Relaxed structures: Immm K2PtS2(001) on P42/mnm ZnF2(100)

3 cells of K2PtS2(001) on 5 of ZnF2(100), with [110] along [012]; the film is strained by −1.0% and −3.1% in the plane and +1.0% along its normal. The learned potential PET-MAD placed the film on the substrate, for up to three pairs of terminations. DFT then relaxed up to 6 Å on each side of the interface, with the rest of the substrate held and the rest of the film rigid, and the same atoms of each slab alone.

The interface (80 F, 30 K, 15 Pt, 30 S and 40 Zn atoms), relaxed in r2SCAN+rVV10:
195
Lattice="-6.264 4.683 0 -3.132 -9.3659 0 0 0 56" pbc="T T F"
F -3.135 -7.641 6.591
F -6.267 -2.958 6.591
F -3.135 -2.958 6.591
F -6.267 1.724 6.591
F -3.135 1.725 6.591
Zn -4.7 -7.06 7.564
Zn -7.832 -2.377 7.564
Zn -4.7 -2.377 7.564
Zn -1.568 -2.377 7.564
Zn -4.7 2.306 7.564
F -6.265 -5.996 8.44
F -3.133 -5.996 8.44
F -6.265 -1.313 8.44
F -3.133 -1.313 8.44
F -6.265 3.37 8.44
F -7.829 -3.709 9.054
F -4.697 -3.709 9.054
F -1.565 -3.709 9.054
F -4.697 0.973 9.054
F -1.565 0.973 9.054
Zn -3.131 -9.36 9.939
Zn -6.263 -4.677 9.939
Zn -3.131 -4.677 9.939
Zn -6.263 0.006 9.939
Zn -3.131 0.006 9.939
F -7.829 -5.619 10.842
F -4.696 -5.619 10.842
F -7.829 -0.936 10.842
F -4.696 -0.935 10.842
F -1.564 -0.935 10.842
F -3.132 -7.956 11.377
F -6.264 -3.273 11.377
F -3.132 -3.273 11.377
F -6.264 1.41 11.377
F -3.132 1.41 11.377
Zn -4.698 -7.024 12.284
Zn -7.83 -2.341 12.284
Zn -4.698 -2.341 12.284
Zn -1.566 -2.341 12.284
Zn -4.698 2.342 12.284
F -6.264 -6.101 13.207
F -3.132 -6.101 13.207
F -6.264 -1.418 13.207
F -3.132 -1.418 13.207
F -6.264 3.265 13.207
F -7.83 -3.76 13.701
F -4.698 -3.759 13.701
F -1.566 -3.76 13.701
F -4.698 0.924 13.701
F -1.566 0.924 13.701
Zn -6.264 -4.683 14.625
Zn -3.132 -4.683 14.625
Zn -6.264 0 14.625
Zn -3.132 0 14.625
Zn 0 0 14.625
F -7.83 -5.606 15.548
F -4.698 -5.606 15.548
F -7.83 -0.924 15.548
F -4.698 -0.923 15.548
F -1.566 -0.923 15.548
F -3.132 -7.948 16.043
F -6.264 -3.265 16.043
F -3.132 -3.265 16.043
F -6.264 1.418 16.043
F -3.132 1.418 16.043
Zn -4.698 -7.024 16.966
Zn -7.83 -2.341 16.966
Zn -4.698 -2.341 16.966
Zn -1.566 -2.341 16.966
Zn -4.698 2.342 16.966
F -6.264 -6.101 17.89
F -3.132 -6.101 17.89
F -6.264 -1.418 17.89
F -3.132 -1.418 17.89
F -6.264 3.265 17.89
F -7.83 -3.76 18.384
F -4.698 -3.759 18.384
F -1.566 -3.76 18.384
F -4.698 0.924 18.384
F -1.566 0.924 18.384
Zn -6.264 -4.683 19.308
Zn -3.132 -4.683 19.308
Zn -6.264 0 19.308
Zn -3.132 0 19.308
Zn 0 0 19.308
F -7.833 -0.896 20.245
F -7.834 -5.592 20.274
F -4.705 -5.574 20.266
F -4.691 -0.912 20.253
F -1.559 -0.922 20.273
F -3.152 -7.921 20.706
F -6.248 -3.241 20.694
F -3.114 -3.285 20.761
F -6.269 1.386 20.798
F -3.151 1.416 20.759
Zn -4.707 -7.004 21.628
Zn -4.694 -2.363 21.639
Zn -7.828 -2.335 21.598
Zn -1.571 -2.375 21.683
Zn -4.707 2.339 21.664
F -3.128 -6.136 22.628
F -6.264 -1.415 22.576
F -3.127 -1.417 22.602
F -6.28 -6.148 22.676
F -6.277 3.223 22.68
F -7.798 -3.792 22.944
F -4.69 -3.694 23.13
F -1.573 0.982 23.083
F -4.727 1.016 23.222
F -1.606 -3.68 23.277
Zn -3.127 -9.314 23.921
Zn -6.261 -4.689 24.004
Zn -6.275 -0.066 24.017
Zn -3.145 -0.007 23.958
Zn -3.127 -4.803 24.096
F -7.773 -0.833 25.024
F -4.68 -0.72 25.045
F -4.73 -5.188 25.107
F -1.579 -0.401 25.135
F -7.879 -4.716 25.201
K -6.513 -2.43 26.97
K -3.243 -1.065 27.232
K -3.266 -8.9 27.262
S -2.597 -6.323 28.922
Pt -4.854 -5.729 28.928
Pt -1.732 -4.155 28.918
S -3.997 -3.562 28.898
S -5.739 -0.075 28.949
Pt -4.856 2.088 28.946
S -7.098 -5.114 28.97
S -0.847 -1.999 28.997
S -2.603 1.476 28.962
K -3.288 -8.833 30.813
K -6.42 -2.602 30.771
K -3.302 -1.046 30.806
K -6.425 -6.502 31.815
K -3.296 -4.94 31.793
K -6.424 1.296 31.818
S -3.989 -7.451 33.661
S -5.731 -3.997 33.664
Pt -7.992 -3.383 33.66
S -2.599 -2.436 33.664
Pt -4.859 -1.822 33.66
S -7.121 -1.208 33.661
Pt -1.727 -0.261 33.66
S -3.989 0.353 33.661
S -5.731 3.808 33.664
K -6.426 -6.505 35.488
K -3.294 -4.944 35.488
K -6.426 1.3 35.488
K -3.293 -8.845 36.536
K -6.425 -2.601 36.536
K -3.293 -1.04 36.536
S -2.599 -6.338 38.363
Pt -4.859 -5.724 38.359
S -7.121 -5.11 38.36
Pt -1.727 -4.163 38.359
S -3.989 -3.549 38.36
S -0.857 -1.988 38.36
S -5.731 -0.094 38.363
S -2.599 1.467 38.363
Pt -4.86 2.081 38.359
K -3.294 -8.847 40.186
K -6.426 -2.603 40.186
K -3.294 -1.042 40.186
K -6.425 -6.503 41.234
K -3.293 -4.942 41.234
K -6.425 1.302 41.234
S -3.989 -7.451 43.058
S -5.731 -3.997 43.061
Pt -7.992 -3.383 43.057
S -2.599 -2.436 43.061
Pt -4.859 -1.822 43.057
S -7.121 -1.208 43.058
Pt -1.727 -0.261 43.057
S -3.989 0.353 43.058
S -5.731 3.808 43.061
K -6.425 -6.505 44.91
K -3.293 -4.944 44.91
K -6.425 1.3 44.91
K -3.296 -8.845 45.887
K -6.428 -2.601 45.887
K -3.296 -1.04 45.887
S -2.603 -6.335 47.782
Pt -4.863 -5.724 47.79
S -7.123 -5.113 47.783
Pt -1.731 -4.163 47.79
S -3.991 -3.552 47.783
S -0.859 -1.991 47.783
S -5.735 -0.091 47.782
S -2.603 1.47 47.782
Pt -4.863 2.081 47.79
K -3.293 -8.843 49.376
K -6.425 -2.599 49.376
K -3.293 -1.038 49.376

The strained slab of Immm K2PtS2(001) alone (30 K, 15 Pt and 30 S atoms), relaxed in r2SCAN+rVV10:
75
Lattice="-6.264 4.683 0 -3.132 -9.3659 0 0 0 35.84" pbc="T T F"
K -3.312 -8.853 6.905
K -6.44 -2.607 6.902
K -3.306 -1.042 6.905
S -2.613 -6.343 8.487
Pt -4.875 -5.731 8.463
S -7.136 -5.118 8.485
Pt -1.742 -4.17 8.464
S -4.002 -3.557 8.482
S -0.871 -1.996 8.489
S -5.745 -0.1 8.492
S -2.613 1.462 8.492
Pt -4.874 2.074 8.466
K -3.304 -8.851 10.385
K -6.437 -2.615 10.384
K -3.309 -1.051 10.386
K -6.443 -6.514 11.348
K -3.309 -4.952 11.346
K -6.441 1.291 11.35
S -4.004 -7.462 13.217
S -5.746 -4.007 13.22
Pt -8.007 -3.393 13.216
S -2.614 -2.446 13.22
Pt -4.875 -1.832 13.216
S -7.136 -1.218 13.217
Pt -1.743 -0.271 13.216
S -4.004 0.343 13.217
S -5.746 3.798 13.22
K -6.442 -6.515 15.044
K -3.31 -4.954 15.044
K -6.442 1.29 15.044
K -3.308 -8.855 16.092
K -6.44 -2.611 16.092
K -3.308 -1.05 16.092
S -2.614 -6.348 17.919
Pt -4.875 -5.734 17.915
S -7.136 -5.12 17.916
Pt -1.743 -4.173 17.915
S -4.004 -3.559 17.916
S -0.872 -1.998 17.916
S -5.746 -0.104 17.919
S -2.614 1.457 17.919
Pt -4.875 2.071 17.915
K -3.31 -8.857 19.742
K -6.442 -2.613 19.742
K -3.31 -1.052 19.742
K -6.44 -6.513 20.79
K -3.308 -4.952 20.79
K -6.44 1.292 20.79
S -4.004 -7.462 22.614
S -5.746 -4.007 22.617
Pt -8.007 -3.393 22.613
S -2.614 -2.446 22.617
Pt -4.875 -1.832 22.613
S -7.136 -1.218 22.614
Pt -1.743 -0.271 22.613
S -4.004 0.343 22.614
S -5.746 3.798 22.617
K -6.441 -6.515 24.466
K -3.309 -4.954 24.466
K -6.441 1.29 24.466
K -3.311 -8.854 25.443
K -6.443 -2.61 25.443
K -3.311 -1.05 25.443
S -2.619 -6.345 27.338
Pt -4.878 -5.734 27.346
S -7.138 -5.123 27.339
Pt -1.746 -4.173 27.346
S -4.006 -3.562 27.339
S -0.874 -2.001 27.339
S -5.751 -0.101 27.338
S -2.619 1.46 27.338
Pt -4.878 2.071 27.346
K -3.309 -8.853 28.932
K -6.441 -2.609 28.932
K -3.309 -1.048 28.932
